Relaxed surfaces of MnCoFe2N4 (I-42m)

Miller indices refer to the conventional cell with roughly a = 4.3 Å, c = 8.7 Å. A slab's termination, or an adsorbate's site, needn't be the most stable one. Unless it was free, the lattice is the bulk crystal's, which may come from another functional.

A (112) slab (3 Co, 6 Fe, 3 Mn and 12 N atoms), relaxed in RPBE with the first 8 atoms held:
24
Lattice="5.2299 0 0 0 6.0269 0 0 0 19.8451" pbc="T T F"
N 4.346 1.469 9.619
N 1.774 3.013 9.603
N 4.346 4.558 9.619
N 1.73 0 9.665
Mn 0 0 10.242
Fe 2.615 1.507 10.242
Co 0 3.013 10.242
Fe 2.615 4.52 10.242
N 3.521 0 7.211
N 0.87 1.564 7.24
N 0.87 4.463 7.24
N 3.497 3.013 7.26
Mn 1.76 3.013 7.742
Co 1.751 0 7.773
Fe 4.362 1.473 7.756
Fe 4.362 4.553 7.756
N 5.212 0 12.089
N 2.589 1.514 12.122
N 2.589 4.513 12.122
N 0.002 3.013 12.214
Mn 3.481 3.013 12.362
Co 3.466 0 12.495
Fe 0.858 1.495 12.456
Fe 0.858 4.532 12.456

A (112) slab (3 Co, 6 Fe, 3 Mn and 12 N atoms), relaxed in RPBE with the first 12 atoms held:
24
Lattice="5.2299 0 0 0 6.0269 0 0 0 19.8451" pbc="T T F"
Co 3.466 0 6.1
Fe 0.858 1.495 6.139
Fe 0.858 4.532 6.139
Mn 3.481 3.013 6.233
N 0.002 3.013 6.381
N 5.212 0 6.506
N 2.589 1.514 6.473
N 2.589 4.513 6.473
Mn 0 0 8.353
Fe 2.615 1.507 8.353
Co 0 3.013 8.353
Fe 2.615 4.52 8.353
N 1.721 0 8.951
N 4.346 1.475 8.991
N 1.773 3.013 9.007
N 4.346 4.552 8.991
Co 1.748 0 10.839
Fe 4.36 1.474 10.851
Mn 1.758 3.013 10.866
Fe 4.36 4.552 10.851
N 3.495 3.013 11.346
N 3.519 0 11.394
N 0.867 1.565 11.368
N 0.867 4.462 11.368

A (112) slab with H added as an adsorbate (3 Co, 6 Fe, 1 H, 3 Mn and 12 N atoms), relaxed in RPBE with the first 12 atoms held:
25
Lattice="5.2299 0 0 0 6.0269 0 0 0 19.8451" pbc="T T F"
Co 3.466 0 6.1
Fe 0.858 1.495 6.139
Fe 0.858 4.532 6.139
Mn 3.481 3.013 6.233
N 0.002 3.013 6.381
N 5.212 0 6.506
N 2.589 1.514 6.473
N 2.589 4.513 6.473
Mn 0 0 8.353
Fe 2.615 1.507 8.353
Co 0 3.013 8.353
Fe 2.615 4.52 8.353
N 1.718 0 8.958
N 4.34 1.474 8.983
N 1.786 3.013 9.01
N 4.34 4.553 8.983
Co 1.672 0 10.838
Fe 4.427 1.533 10.819
Fe 4.427 4.493 10.819
Mn 1.745 3.013 10.859
N 3.495 3.013 11.318
N 0.882 1.556 11.402
N 0.882 4.471 11.402
N 3.519 0 11.497
H 3.518 0 12.529

A (112) slab with O added as an adsorbate (3 Co, 6 Fe, 3 Mn, 12 N and 1 O atoms), relaxed in RPBE with the first 12 atoms held:
25
Lattice="5.2299 0 0 0 6.0269 0 0 0 19.8451" pbc="T T F"
N 3.521 0 5.961
N 0.87 1.564 5.99
N 3.497 3.013 6.01
N 0.87 4.463 5.99
Co 1.751 0 6.523
Fe 4.362 1.473 6.506
Mn 1.76 3.013 6.492
Fe 4.362 4.553 6.506
N 1.73 0 8.415
N 4.346 1.469 8.369
N 1.774 3.013 8.353
N 4.346 4.558 8.369
Mn 5.222 0 8.976
Fe 2.605 1.509 8.971
Fe 2.605 4.518 8.971
Co 0.034 3.013 9.059
N 2.639 1.59 10.829
N 2.639 4.437 10.829
N 5.225 0 10.854
N 0.03 3.013 10.954
Co 3.441 0 11.178
Fe 0.897 1.48 11.166
Fe 0.897 4.547 11.166
Mn 3.522 3.013 11.609
O 3.479 3.013 13.204

A (112) slab with O added as an adsorbate (3 Co, 6 Fe, 3 Mn, 12 N and 1 O atoms), relaxed in RPBE with the first 12 atoms held:
25
Lattice="5.2299 0 0 0 6.0269 0 0 0 19.8451" pbc="T T F"
N 3.521 0 5.961
N 0.87 1.564 5.99
N 3.497 3.013 6.01
N 0.87 4.463 5.99
Co 1.751 0 6.523
Fe 4.362 1.473 6.506
Mn 1.76 3.013 6.492
Fe 4.362 4.553 6.506
N 1.73 0 8.415
N 4.346 1.469 8.369
N 1.774 3.013 8.353
N 4.346 4.558 8.369
Mn 0.001 0 9.039
Fe 2.627 1.518 8.958
Fe 2.627 4.509 8.958
Co 5.191 3.013 9.138
N 2.579 1.408 10.754
N 2.579 4.619 10.754
N 0.158 0 10.959
N 4.95 3.013 10.995
Co 3.58 0 11.223
Mn 3.2 3.013 11.332
Fe 0.874 1.637 11.391
Fe 0.874 4.39 11.391
O 1.708 3.013 12.554

A (112) slab (3 Co, 6 Fe, 3 Mn and 12 N atoms), relaxed in RPBE with the first 12 atoms held:
24
Lattice="5.2299 0 0 0 6.0269 0 0 0 19.8451" pbc="T T F"
N 3.521 0 5.961
N 0.87 1.564 5.99
N 3.497 3.013 6.01
N 0.87 4.463 5.99
Co 1.751 0 6.523
Fe 4.362 1.473 6.506
Mn 1.76 3.013 6.492
Fe 4.362 4.553 6.506
N 1.73 0 8.415
N 4.346 1.469 8.369
N 1.774 3.013 8.353
N 4.346 4.558 8.369
Mn 0.009 0 8.963
Fe 2.618 1.527 9.006
Fe 2.618 4.5 9.006
Co 5.227 3.013 9.084
N 5.203 0 10.817
N 2.583 1.513 10.884
N 2.583 4.513 10.884
N 5.224 3.013 11.026
Mn 3.47 3.013 11.141
Fe 0.851 1.486 11.221
Fe 0.851 4.541 11.221
Co 3.465 0 11.253
